Relaxed structures: Pm-3n Mo3Ge(110) on Pm-3m YZn(110)

1 cell of Mo3Ge(110) on 2 of YZn(110), with [001] along [1-10]; the film is strained by +1.9% and +1.9% in the plane and −1.2% along its normal. The learned potential PET-MAD placed the film on the substrate, for up to three pairs of terminations. DFT then relaxed up to 6 Å on each side of the interface, with the rest of the substrate held and the rest of the film rigid, and the same atoms of each slab alone.

The interface (8 Ge, 24 Mo, 10 Y and 10 Zn atoms), relaxed in r2SCAN+rVV10:
52
Lattice="0 5.0246 0 -7.1059 0 0 0 0 38.4" pbc="T T F"
Zn -5.332 2.506 7.014
Zn -1.779 2.506 7.014
Y -3.556 5.019 6.959
Y -0.003 5.019 6.959
Zn -5.326 5.024 9.405
Zn -1.773 5.024 9.405
Y -7.102 2.509 9.455
Y -3.549 2.509 9.455
Y -3.553 0 11.946
Y 0 0 11.946
Zn -5.329 2.512 11.946
Zn -1.776 2.512 11.946
Zn -1.715 0.012 14.281
Zn -5.489 0.01 14.384
Y -3.748 2.521 14.39
Y -0.223 2.523 14.886
Y -3.41 0.011 16.679
Y -6.72 0.012 17.144
Zn -4.986 2.523 17.165
Zn -2.408 2.523 17.779
Mo -6.992 2.525 18.855
Mo -1.927 0.012 18.958
Mo -4.509 1.254 19.648
Mo -4.508 3.793 19.647
Mo -0.041 0.01 20.403
Mo -1.785 2.523 20.445
Ge -2.738 0.011 21.408
Ge -6.267 2.523 21.387
Mo -5.394 0.011 22.184
Mo -3.578 2.523 22.189
Mo -0.936 1.266 23.072
Mo -0.937 3.781 23.072
Mo -3.621 0.011 23.934
Mo -5.369 2.523 23.923
Ge -6.263 0.01 24.776
Ge -2.711 2.523 24.774
Mo -1.824 0.011 25.635
Mo -0.051 2.522 25.637
Mo -4.487 1.269 26.499
Mo -4.484 3.782 26.499
Mo -0.06 0.013 27.361
Mo -1.811 2.524 27.364
Ge -2.705 0.013 28.203
Ge -6.265 2.525 28.202
Mo -5.294 0.011 29.059
Mo -3.681 2.524 29.06
Mo -0.935 1.266 29.884
Mo -0.935 3.779 29.884
Mo -3.472 0.014 30.769
Mo -5.497 2.525 30.771
Ge -6.231 0.011 31.508
Ge -2.749 2.524 31.503

The strained slab of Pm-3n Mo3Ge(110) alone (8 Ge and 24 Mo atoms), relaxed in r2SCAN+rVV10:
32
Lattice="0 5.0246 0 -7.1059 0 0 0 0 25.6" pbc="T T F"
Mo -6.887 2.372 6.475
Mo -2.135 4.887 6.475
Mo -4.491 1.258 7.362
Mo -4.531 3.771 7.362
Mo -0.147 0.04 7.849
Mo -1.769 2.553 7.849
Ge -2.708 0.025 8.985
Ge -6.314 2.538 8.985
Mo -5.467 0.019 9.731
Mo -3.556 2.531 9.731
Mo -0.962 1.268 10.627
Mo -0.953 3.781 10.627
Mo -3.656 0.008 11.484
Mo -5.366 2.519 11.485
Ge -6.286 0.008 12.329
Ge -2.733 2.522 12.327
Mo -1.846 0.009 13.188
Mo -0.073 2.521 13.19
Mo -4.509 1.268 14.052
Mo -4.507 3.78 14.051
Mo -0.083 0.012 14.914
Mo -1.833 2.523 14.916
Ge -2.728 0.012 15.756
Ge -6.287 2.524 15.755
Mo -5.316 0.01 16.612
Mo -3.703 2.522 16.612
Mo -0.957 1.264 17.437
Mo -0.957 3.778 17.436
Mo -3.495 0.013 18.321
Mo -5.52 2.524 18.324
Ge -6.253 0.01 19.06
Ge -2.771 2.523 19.055

The interface (8 Ge, 24 Mo, 10 Y and 10 Zn atoms), relaxed in r2SCAN+rVV10:
52
Lattice="0 5.0246 0 -7.1059 0 0 0 0 38.4" pbc="T T F"
Zn -5.332 2.506 6.838
Zn -1.779 2.506 6.838
Y -3.556 5.019 6.783
Y -0.003 5.019 6.783
Zn -5.326 5.024 9.229
Zn -1.773 5.024 9.229
Y -7.102 2.509 9.279
Y -3.549 2.509 9.279
Y -3.553 0 11.77
Y 0 0 11.77
Zn -5.329 2.512 11.77
Zn -1.776 2.512 11.77
Y -3.565 2.512 14.223
Zn -1.693 5.024 14.23
Y -0.108 2.511 14.341
Zn -5.43 5.021 14.421
Zn -5.441 2.538 16.508
Y -3.336 0.006 16.691
Y -7.068 0.012 17.136
Zn -1.539 2.522 17.14
Ge -3.827 2.513 18.305
Mo -4.68 0.001 19.019
Mo -6.64 2.52 18.979
Mo -1.967 1.237 19.773
Mo -1.968 3.795 19.773
Mo -6.499 0.002 20.552
Mo -4.78 2.513 20.677
Ge -3.792 0.002 21.501
Ge -0.257 2.515 21.533
Mo -1.148 0.003 22.335
Mo -2.935 2.515 22.361
Mo -5.586 1.255 23.226
Mo -5.586 3.775 23.226
Mo -2.913 0 24.075
Mo -1.144 2.517 24.07
Ge -0.25 0.003 24.932
Ge -3.802 2.514 24.934
Mo -4.696 0.002 25.795
Mo -6.469 2.515 25.793
Mo -2.036 1.265 26.647
Mo -2.037 3.764 26.648
Mo -6.465 0.003 27.497
Mo -4.68 2.517 27.54
Ge -3.81 0.005 28.31
Ge -0.282 2.517 28.32
Mo -1.235 0 29.209
Mo -2.883 2.514 29.377
Mo -5.613 1.228 29.963
Mo -5.607 3.804 29.963
Mo -3.019 5.012 30.782
Mo -0.866 2.51 30.866
Ge -0.301 5.021 31.663

The strained slab of Pm-3n Mo3Ge(110) alone (8 Ge and 24 Mo atoms), relaxed in r2SCAN+rVV10:
32
Lattice="0 5.0246 0 -7.1059 0 0 0 0 26.88" pbc="T T F"
Ge -3.885 2.502 6.715
Mo -6.532 2.501 7.533
Mo -4.416 5.012 7.478
Mo -2.071 1.29 8.398
Mo -2.071 3.728 8.402
Mo -6.439 0 8.944
Mo -4.798 2.513 9.171
Ge -0.245 2.51 10.038
Ge -3.836 5.023 10.047
Mo -1.086 5.021 10.825
Mo -2.922 2.508 10.89
Mo -5.572 1.246 11.736
Mo -5.572 3.772 11.734
Mo -1.117 2.51 12.577
Mo -2.886 5.019 12.581
Ge -3.776 2.508 13.441
Ge -0.223 5.022 13.439
Mo -6.442 2.509 14.299
Mo -4.669 5.02 14.302
Mo -2.009 1.259 15.154
Mo -2.01 3.758 15.154
Mo -4.653 2.511 16.047
Mo -6.438 5.021 16.004
Ge -0.255 2.51 16.826
Ge -3.783 5.024 16.816
Mo -1.208 5.019 17.716
Mo -2.856 2.507 17.884
Mo -5.586 1.222 18.47
Mo -5.581 3.798 18.47
Mo -2.992 5.006 19.288
Mo -0.839 2.503 19.372
Ge -0.275 5.015 20.17

The interface (8 Ge, 24 Mo, 10 Y and 10 Zn atoms), relaxed in r2SCAN+rVV10:
52
Lattice="0 5.0246 0 -7.1059 0 0 0 0 38.4" pbc="T T F"
Zn -5.332 2.506 7.012
Zn -1.779 2.506 7.012
Y -3.556 5.019 6.957
Y -0.003 5.019 6.957
Zn -5.326 5.024 9.403
Zn -1.773 5.024 9.403
Y -7.102 2.509 9.453
Y -3.549 2.509 9.453
Y -3.553 0 11.944
Y 0 0 11.944
Zn -5.329 2.512 11.944
Zn -1.776 2.512 11.944
Zn -5.411 0.01 14.442
Zn -1.698 0 14.445
Y -3.551 2.517 14.37
Y -7.105 2.517 14.538
Y -3.564 0.004 16.874
Zn -5.238 2.428 16.921
Zn -1.878 2.606 16.923
Y -0.011 0.008 17.254
Ge -1.897 1.256 19.029
Ge -5.241 3.771 19.028
Mo -4.639 1.256 19.648
Mo -2.504 3.769 19.646
Mo -0.016 0.001 20.627
Mo -0.015 2.514 20.595
Mo -2.765 1.245 21.424
Mo -4.374 3.778 21.426
Ge -5.329 1.264 22.265
Ge -1.809 3.763 22.265
Mo -0.922 1.265 23.13
Mo -6.218 3.763 23.131
Mo -3.569 0.005 24.003
Mo -3.568 2.517 24.002
Mo -6.238 1.259 24.839
Mo -0.901 3.767 24.843
Ge -1.791 1.257 25.703
Ge -5.344 3.77 25.7
Mo -4.457 1.258 26.561
Mo -2.684 3.769 26.564
Mo -0.018 2.505 27.429
Mo -0.013 5.017 27.428
Mo -2.658 1.262 28.288
Mo -4.483 3.773 28.291
Ge -5.369 1.278 29.047
Ge -1.766 3.794 29.047
Mo -0.833 1.274 30.14
Mo -6.302 3.786 30.145
Mo -3.57 0.041 30.652
Mo -3.567 2.552 30.652
Mo -5.942 0.986 31.501
Mo -1.198 3.481 31.503

The strained slab of Pm-3n Mo3Ge(110) alone (8 Ge and 24 Mo atoms), relaxed in r2SCAN+rVV10:
32
Lattice="0 5.0246 0 -7.1059 0 0 0 0 25.6" pbc="T T F"
Ge -1.867 1.263 6.565
Ge -5.288 3.775 6.566
Mo -4.545 1.263 7.224
Mo -2.61 3.776 7.224
Mo -0.026 0.005 8.152
Mo -0.024 2.518 8.152
Mo -2.798 1.258 8.985
Mo -4.357 3.77 8.986
Ge -5.352 1.258 9.821
Ge -1.802 3.771 9.822
Mo -0.918 1.261 10.691
Mo -6.238 3.773 10.692
Mo -3.576 0.005 11.561
Mo -3.577 2.517 11.562
Mo -6.246 1.26 12.397
Mo -0.909 3.768 12.401
Ge -1.799 1.258 13.261
Ge -5.352 3.771 13.259
Mo -4.465 1.258 14.119
Mo -2.692 3.77 14.122
Mo -0.026 2.506 14.987
Mo -0.021 5.018 14.986
Mo -2.666 1.263 15.846
Mo -4.492 3.773 15.849
Ge -5.377 1.279 16.605
Ge -1.774 3.795 16.605
Mo -0.841 1.275 17.698
Mo -6.31 3.787 17.704
Mo -3.578 0.042 18.21
Mo -3.575 2.553 18.21
Mo -5.95 0.987 19.059
Mo -1.206 3.482 19.061
